Relaxed structures from a DFT study of one Sb atom on free-standing monolayer 1H-MoS2 with two neighbouring S vacancies in the upper face

They can include metastable forms and reference structures, such as a clean host or a free molecule. Learned potentials proposed many of the starting structures, and made any amorphous part.

A slab (Mo27S52Sb, net moment 1 μB), relaxed in r2SCAN+rVV10:
80
Lattice="14.2758 8.2421 0 -14.2758 8.2421 0 0 0 17" pbc="T T F"
S 0.808 15.104 6.64
S 0.795 4.133 6.736
S -10.322 6.894 6.721
S 11.887 6.875 6.714
S -11.88 9.605 6.714
S -0.774 12.351 6.705
S 2.361 12.356 6.707
S -0.804 1.337 6.762
S -5.551 4.118 6.787
S -2.388 4.117 6.762
S 3.97 4.12 6.771
S 7.132 4.121 6.777
S -7.146 6.87 6.776
S -3.973 6.867 6.782
S -0.798 6.87 6.769
S 2.386 6.875 6.768
S 5.557 6.872 6.784
S 8.727 6.875 6.78
S -8.724 9.617 6.771
S -5.559 9.61 6.776
S -2.381 9.613 6.764
S 0.795 9.612 6.758
S 3.969 9.618 6.77
S 7.147 9.618 6.785
S 10.327 9.621 6.783
S -3.978 12.354 6.752
S 5.554 12.364 6.762
Mo -11.963 7.761 8.225
Mo 0.79 13.329 8.219
Mo -0.73 15.946 8.236
Mo -2.348 2.303 8.325
Mo 0.791 2.28 8.253
Mo -7.148 5.042 8.331
Mo -3.962 5.034 8.337
Mo -0.793 5.025 8.316
Mo 2.377 5.035 8.315
Mo 5.549 5.036 8.336
Mo -8.749 7.786 8.319
Mo -5.562 7.783 8.337
Mo -2.38 7.789 8.329
Mo 0.794 7.788 8.32
Mo 3.964 7.791 8.332
Mo 7.143 7.787 8.341
Mo 10.336 7.772 8.325
Mo -10.319 10.52 8.315
Mo -7.143 10.53 8.333
Mo -3.964 10.532 8.321
Mo -0.783 10.544 8.305
Mo 2.37 10.547 8.308
Mo 5.547 10.538 8.329
Mo 8.732 10.53 8.343
Mo -5.548 13.278 8.324
Mo -2.36 13.281 8.271
Mo 3.93 13.297 8.278
S -10.421 6.87 9.828
S -11.963 9.547 9.835
S -0.751 12.438 9.82
S 2.327 12.442 9.823
S -2.307 15.08 9.835
S -5.559 4.124 9.891
S -2.355 4.114 9.891
S 0.787 4.089 9.853
S 3.951 4.108 9.879
S -7.166 6.871 9.887
S -3.965 6.872 9.89
S -0.789 6.863 9.875
S 2.374 6.865 9.879
S 5.548 6.871 9.893
S 8.743 6.864 9.885
S -8.742 9.61 9.883
S -5.55 9.62 9.886
S -2.367 9.634 9.874
S 0.793 9.63 9.87
S 3.951 9.636 9.88
S 7.136 9.622 9.894
S 10.354 9.607 9.881
S -7.134 12.364 9.887
S -3.936 12.374 9.859
S 5.51 12.386 9.863
Sb -0.648 1.157 10.36

A slab (Mo27S52Sb, net moment 1 μB), relaxed in r2SCAN+rVV10:
80
Lattice="14.2758 8.2421 0 -14.2758 8.2421 0 0 0 17" pbc="T T F"
S -0.79 1.408 6.643
S 2.378 1.413 6.714
S -2.393 4.128 6.708
S 0.809 4.115 6.724
S -10.297 6.883 6.736
S 8.708 6.882 6.749
S 11.896 6.876 6.711
S 10.311 9.659 6.704
S -5.553 4.145 6.758
S 3.966 4.14 6.77
S 7.134 4.136 6.774
S -7.128 6.89 6.767
S -3.961 6.889 6.77
S -0.79 6.889 6.763
S 2.376 6.88 6.776
S 5.542 6.885 6.774
S -8.722 9.64 6.769
S -5.545 9.637 6.781
S -2.372 9.642 6.784
S 0.791 9.638 6.787
S 3.96 9.63 6.781
S 7.134 9.637 6.763
S -3.959 12.381 6.777
S -0.78 12.395 6.781
S 2.372 12.378 6.761
S 5.551 12.379 6.768
S 0.758 15.139 6.76
Mo -2.337 2.281 8.22
Mo 0.74 2.261 8.227
Mo 13.444 7.895 8.235
Mo 3.952 2.307 8.314
Mo -3.956 5.041 8.309
Mo -0.795 5.015 8.28
Mo 2.369 5.033 8.32
Mo -7.134 5.056 8.32
Mo 5.547 5.053 8.331
Mo 8.725 5.06 8.32
Mo -11.903 7.807 8.253
Mo -8.725 7.802 8.314
Mo -5.546 7.8 8.331
Mo -2.375 7.797 8.329
Mo 0.792 7.793 8.332
Mo 3.959 7.796 8.336
Mo 7.138 7.805 8.318
Mo 10.32 7.819 8.268
Mo -7.139 10.549 8.333
Mo 5.555 10.549 8.328
Mo -3.96 10.555 8.339
Mo -0.79 10.56 8.342
Mo 2.378 10.557 8.337
Mo 8.74 10.554 8.304
Mo -2.378 13.328 8.322
Mo 0.821 13.321 8.322
Mo 3.956 13.307 8.315
S 2.29 1.369 9.836
S 0.74 4.042 9.83
S -2.337 4.055 9.824
S 11.902 6.965 9.833
S 10.396 9.633 9.819
S -5.54 4.133 9.87
S 3.952 4.127 9.882
S 7.141 4.144 9.884
S -0.793 6.841 9.864
S -10.338 6.899 9.852
S -7.142 6.885 9.878
S -3.955 6.866 9.88
S 2.368 6.863 9.887
S 5.556 6.888 9.885
S 8.747 6.908 9.856
S -8.741 9.63 9.877
S -5.551 9.632 9.891
S -2.375 9.632 9.893
S 0.793 9.629 9.891
S 3.969 9.635 9.889
S 7.16 9.637 9.873
S -3.961 12.402 9.882
S -0.779 12.428 9.879
S 2.385 12.41 9.889
S 5.549 12.389 9.874
Sb 0.676 15.37 10.357

A slab (Mo27S52Sb, net moment 1 μB), relaxed in r2SCAN+rVV10:
80
Lattice="14.2758 8.2421 0 -14.2758 8.2421 0 0 0 17" pbc="T T F"
Sb -0.877 1.385 5.67
S 0.787 15.108 8.018
S -0.807 1.361 8.12
S 2.421 1.404 8.064
S -2.398 4.133 8.127
S 0.823 4.136 8.112
S -10.294 6.892 8.107
S 11.928 6.888 8.091
S 10.296 9.641 8.142
S -0.773 12.366 8.145
S 2.364 12.362 8.134
S -5.555 4.135 8.194
S 3.988 4.13 8.203
S 7.149 4.136 8.224
S -7.131 6.888 8.197
S -3.968 6.89 8.201
S -0.789 6.887 8.182
S 2.396 6.882 8.2
S 5.565 6.877 8.224
S 8.741 6.882 8.205
S -8.714 9.641 8.202
S -5.548 9.635 8.222
S -2.374 9.633 8.205
S 0.797 9.624 8.196
S 3.971 9.622 8.205
S 7.141 9.623 8.207
S -3.956 12.376 8.202
S 5.561 12.368 8.181
Mo 0.803 2.244 9.577
Mo -2.365 2.277 9.634
Mo -11.959 7.801 9.566
Mo 0.791 13.358 9.637
Mo -0.757 16.005 9.569
Mo 3.938 2.277 9.732
Mo -3.955 5.04 9.735
Mo -0.787 5.007 9.688
Mo 2.378 5.028 9.731
Mo -7.142 5.054 9.747
Mo -8.745 7.799 9.729
Mo 0.8 7.788 9.748
Mo 10.378 7.819 9.71
Mo 8.743 10.542 9.746
Mo -0.777 10.56 9.746
Mo 2.374 10.558 9.74
Mo -2.33 13.326 9.709
Mo 3.936 13.309 9.688
Mo 5.557 5.043 9.777
Mo 8.75 5.058 9.767
Mo -5.551 7.796 9.767
Mo -2.371 7.793 9.753
Mo 3.97 7.795 9.77
Mo 7.16 7.8 9.769
Mo -7.139 10.545 9.776
Mo 5.554 10.549 9.756
Mo -3.949 10.553 9.768
S 0.757 4.006 11.215
S -2.329 4.052 11.242
S -10.445 6.903 11.209
S -12.078 9.507 11.222
S 2.333 12.467 11.243
S -2.199 15.209 11.243
S -5.541 4.134 11.299
S 3.938 4.1 11.306
S 7.155 4.139 11.33
S -0.783 6.829 11.279
S -7.168 6.882 11.306
S -3.951 6.863 11.309
S 2.371 6.853 11.307
S 5.564 6.883 11.328
S 8.795 6.906 11.299
S -8.763 9.612 11.306
S -5.542 9.63 11.327
S -2.355 9.635 11.313
S 0.8 9.633 11.302
S 3.958 9.648 11.312
S 7.157 9.64 11.315
S 10.414 9.625 11.267
S -3.907 12.411 11.3
S 5.515 12.405 11.282
S -0.734 12.47 11.258

A slab (Mo27S52Sb, net moment 1 μB), relaxed in r2SCAN+rVV10:
80
Lattice="14.2758 8.2421 0 -14.2758 8.2421 0 0 0 17" pbc="T T F"
S 0.674 14.926 5.509
Sb 0.765 15.135 7.715
S -0.84 1.388 8.138
S 2.408 1.394 8.204
S -10.258 6.882 8.245
S 11.882 6.892 8.234
S -2.41 4.117 8.281
S 0.808 4.124 8.252
S -0.796 6.881 8.331
S 10.301 9.637 8.297
S 2.367 12.339 8.283
S -0.782 12.358 8.297
S 5.567 12.352 8.332
S -5.556 4.123 8.35
S 3.978 4.11 8.361
S 7.142 4.124 8.386
S -7.123 6.88 8.356
S -3.97 6.878 8.36
S 2.388 6.862 8.352
S 5.556 6.858 8.382
S 8.72 6.87 8.358
S -8.721 9.635 8.364
S -5.552 9.629 8.383
S -2.381 9.625 8.361
S 0.792 9.609 8.35
S 3.971 9.601 8.357
S 7.142 9.61 8.362
S -3.962 12.372 8.358
Mo 0.73 2.218 9.704
Mo -11.935 7.764 9.698
Mo 13.496 7.835 9.671
Mo -2.323 2.265 9.786
Mo -0.796 5 9.833
Mo 0.802 13.331 9.793
Mo 3.939 13.301 9.829
Mo 3.918 2.264 9.89
Mo -7.14 5.042 9.903
Mo -3.959 5.026 9.894
Mo 2.366 5.006 9.882
Mo 5.546 5.026 9.937
Mo 8.742 5.052 9.926
Mo -8.738 7.789 9.888
Mo -5.55 7.788 9.928
Mo -2.373 7.784 9.909
Mo 0.793 7.773 9.899
Mo 3.961 7.777 9.924
Mo 7.15 7.787 9.927
Mo 10.352 7.812 9.862
Mo -7.145 10.535 9.939
Mo -3.952 10.548 9.926
Mo -0.783 10.549 9.901
Mo 2.377 10.538 9.894
Mo 5.552 10.533 9.908
Mo 8.742 10.537 9.902
Mo -2.328 13.328 9.854
S 0.734 3.977 11.35
S 12.083 6.987 11.348
S -12.145 9.471 11.335
S -2.322 4.041 11.394
S -0.787 6.815 11.432
S -10.437 6.884 11.357
S 10.425 9.624 11.406
S 2.338 12.449 11.393
S 5.509 12.392 11.43
S -0.731 12.463 11.409
S -5.545 4.123 11.459
S 3.92 4.081 11.464
S 7.148 4.129 11.491
S 2.36 6.832 11.46
S -7.163 6.871 11.465
S -3.95 6.852 11.468
S 5.552 6.868 11.486
S 8.783 6.899 11.46
S -8.778 9.603 11.464
S -5.543 9.624 11.487
S -2.358 9.627 11.469
S 0.797 9.62 11.453
S 3.956 9.629 11.467
S 7.153 9.629 11.47
S -3.901 12.414 11.453

A slab (Mo27S52Sb, net moment 1 μB), relaxed in r2SCAN+rVV10:
80
Lattice="14.2758 8.2421 0 -14.2758 8.2421 0 0 0 17" pbc="T T F"
Sb 0.761 15.035 5.671
S -0.793 1.383 8.017
S 2.432 1.407 8.063
S -2.382 4.121 8.133
S 0.827 4.136 8.107
S -10.276 6.899 8.111
S 11.935 6.899 8.089
S 10.328 9.644 8.144
S -0.772 12.351 8.141
S 2.386 12.352 8.127
S 0.78 15.116 8.12
S -5.537 4.133 8.195
S 3.998 4.13 8.201
S 7.162 4.135 8.223
S -7.112 6.889 8.199
S -3.952 6.883 8.205
S -0.779 6.886 8.181
S 2.405 6.876 8.197
S 5.576 6.874 8.221
S 8.746 6.883 8.201
S -8.7 9.643 8.203
S -5.532 9.635 8.223
S -2.365 9.627 8.206
S 0.809 9.618 8.194
S 3.989 9.615 8.201
S 7.161 9.624 8.204
S -3.939 12.383 8.204
S 5.575 12.37 8.181
Mo 0.782 2.239 9.566
Mo -2.306 2.261 9.636
Mo -11.926 7.829 9.576
Mo 13.488 7.839 9.568
Mo 0.796 13.31 9.634
Mo 3.947 2.284 9.731
Mo -3.94 5.032 9.739
Mo -0.776 5.008 9.688
Mo 2.388 5.023 9.729
Mo -7.126 5.053 9.747
Mo -8.727 7.8 9.731
Mo 0.811 7.784 9.746
Mo 10.381 7.815 9.707
Mo 8.762 10.544 9.745
Mo -0.769 10.555 9.745
Mo 2.393 10.551 9.734
Mo -2.309 13.333 9.709
Mo 3.948 13.311 9.688
Mo 5.569 5.042 9.775
Mo 8.761 5.061 9.766
Mo -5.534 7.795 9.769
Mo -2.357 7.79 9.755
Mo 3.981 7.791 9.767
Mo 7.171 7.8 9.767
Mo -7.124 10.546 9.776
Mo 5.569 10.547 9.752
Mo -3.935 10.555 9.769
S 2.2 1.283 11.222
S -2.307 4.042 11.242
S 0.761 4 11.208
S -10.423 6.908 11.214
S 12.077 6.988 11.242
S 2.351 12.453 11.242
S -5.527 4.131 11.302
S 3.949 4.102 11.306
S 7.168 4.139 11.329
S -0.77 6.828 11.282
S 2.382 6.848 11.305
S -7.15 6.881 11.307
S -3.936 6.859 11.312
S 5.574 6.882 11.326
S 8.801 6.908 11.299
S -8.751 9.615 11.305
S -5.527 9.631 11.327
S -2.344 9.633 11.314
S 0.815 9.631 11.298
S 3.974 9.643 11.309
S 7.173 9.639 11.312
S 10.439 9.626 11.257
S -3.891 12.419 11.298
S 5.528 12.404 11.278
S -0.727 12.461 11.266

A slab (Mo27S52Sb, net moment 1 μB), relaxed in r2SCAN+rVV10:
80
Lattice="14.2758 8.2421 0 -14.2758 8.2421 0 0 0 17" pbc="T T F"
Sb -13.333 7.938 6.22
S 0.673 13.902 6.219
S -0.833 1.469 7.4
S -10.34 6.928 7.435
S 11.93 6.892 7.389
S 2.45 12.181 7.43
S 2.458 1.578 7.476
S 10.31 9.663 7.542
S -0.904 12.153 7.467
S 5.587 12.344 7.54
S -5.553 4.135 7.611
S -2.411 4.152 7.572
S 0.808 4.208 7.55
S -7.146 6.898 7.601
S -3.986 6.88 7.646
S -0.81 6.889 7.642
S 8.735 6.884 7.607
S -2.42 9.573 7.635
S 0.783 9.55 7.612
S 3.993 9.56 7.619
S 7.152 9.613 7.619
S -8.717 9.673 7.622
S -4 12.355 7.582
S 7.134 4.14 7.664
S 3.993 4.17 7.667
S 2.393 6.87 7.665
S 5.569 6.869 7.672
S -5.566 9.632 7.653
Mo 0.759 13.249 8.733
Mo -12.073 7.874 8.84
Mo -0.658 16.019 8.778
Mo 0.74 2.313 8.976
Mo -2.322 13.328 9.009
Mo 3.913 13.302 8.972
Mo -2.328 2.291 9.054
Mo -0.806 5.024 9.145
Mo -7.164 5.053 9.139
Mo -8.788 7.807 9.108
Mo 10.406 7.824 9.071
Mo 2.38 10.506 9.124
Mo 3.952 2.314 9.181
Mo -3.976 5.034 9.178
Mo 2.371 5.035 9.201
Mo 5.566 5.054 9.238
Mo 8.757 5.063 9.177
Mo -5.578 7.793 9.195
Mo -2.4 7.778 9.212
Mo 0.789 7.773 9.208
Mo 3.979 7.784 9.223
Mo 7.174 7.802 9.194
Mo -7.146 10.545 9.211
Mo -3.962 10.55 9.189
Mo -0.804 10.498 9.152
Mo 5.553 10.544 9.153
Mo 8.745 10.542 9.156
S -10.559 6.899 10.49
S -0.687 12.511 10.516
S 2.267 12.504 10.478
S -2.072 15.246 10.495
S 2.152 1.256 10.558
S 5.449 12.431 10.635
S -2.344 4.043 10.687
S 0.726 4.008 10.673
S -5.581 4.127 10.715
S -0.805 6.833 10.745
S -7.227 6.877 10.699
S 8.846 6.919 10.695
S -8.776 9.582 10.729
S 0.8 9.643 10.73
S 10.437 9.607 10.652
S 3.963 9.663 10.731
S 7.158 9.651 10.727
S -3.855 12.447 10.675
S 3.945 4.109 10.774
S -3.995 6.853 10.757
S 2.372 6.857 10.774
S 5.591 6.897 10.781
S -5.551 9.63 10.758
S -2.379 9.639 10.752
S -7.093 12.384 10.767

A slab (Mo27S52Sb, net moment 1 μB), relaxed in r2SCAN+rVV10:
80
Lattice="14.2758 8.2421 0 -14.2758 8.2421 0 0 0 17" pbc="T T F"
Sb 14.199 8.197 5.844
S -0.767 1.333 7.836
S 0.769 15.157 7.837
S 2.449 1.414 7.875
S -2.414 4.111 7.917
S 0.816 4.116 7.915
S -10.303 6.892 7.914
S 11.897 6.87 7.925
S 10.265 9.603 7.93
S -0.826 12.334 7.933
S 2.35 12.341 7.918
S -5.576 4.115 7.987
S 3.984 4.122 8.019
S 7.137 4.121 8.05
S -7.143 6.876 8.003
S -3.985 6.87 8.002
S -0.806 6.863 7.978
S 2.382 6.861 8.003
S 5.55 6.858 8.038
S 8.717 6.859 8.026
S -8.713 9.632 8.019
S -5.561 9.621 8.038
S -2.401 9.609 8.01
S 0.775 9.599 7.988
S 3.956 9.6 8.002
S 7.119 9.601 8.009
S -3.977 12.364 8.026
S 5.54 12.356 7.977
Mo -2.376 2.224 9.394
Mo 0.808 2.206 9.372
Mo -11.959 7.837 9.373
Mo 13.466 7.778 9.397
Mo 0.739 13.32 9.397
Mo -7.159 5.037 9.545
Mo -3.971 5.012 9.526
Mo -0.802 4.981 9.48
Mo 2.364 5.011 9.538
Mo -8.754 7.785 9.538
Mo 0.782 7.767 9.546
Mo 10.353 7.798 9.531
Mo -0.8 10.536 9.541
Mo 2.354 10.541 9.527
Mo 8.723 10.524 9.539
Mo -2.347 13.311 9.532
Mo 3.912 13.3 9.479
Mo 3.941 2.276 9.551
Mo 5.544 5.032 9.599
Mo 8.732 5.043 9.595
Mo -5.562 7.775 9.576
Mo -2.386 7.767 9.554
Mo 3.951 7.78 9.576
Mo 7.139 7.787 9.584
Mo -7.146 10.529 9.599
Mo -3.963 10.533 9.585
Mo 5.533 10.535 9.553
S 2.2 1.27 11.044
S -2.342 4 11.016
S 0.737 3.979 11.009
S -10.46 6.891 11.01
S 2.294 12.458 11.017
S -5.557 4.114 11.093
S 3.921 4.094 11.126
S -3.961 6.829 11.11
S -0.799 6.799 11.076
S 2.349 6.838 11.112
S -7.179 6.858 11.112
S 5.541 6.877 11.144
S 8.769 6.896 11.123
S 12.055 6.962 11.081
S -8.77 9.592 11.126
S -5.55 9.604 11.144
S -2.364 9.608 11.118
S 0.784 9.616 11.094
S 3.933 9.641 11.11
S 7.138 9.635 11.118
S 10.409 9.62 11.056
S -3.92 12.391 11.123
S -0.74 12.449 11.057
S 5.489 12.394 11.075
S 7.139 4.122 11.156
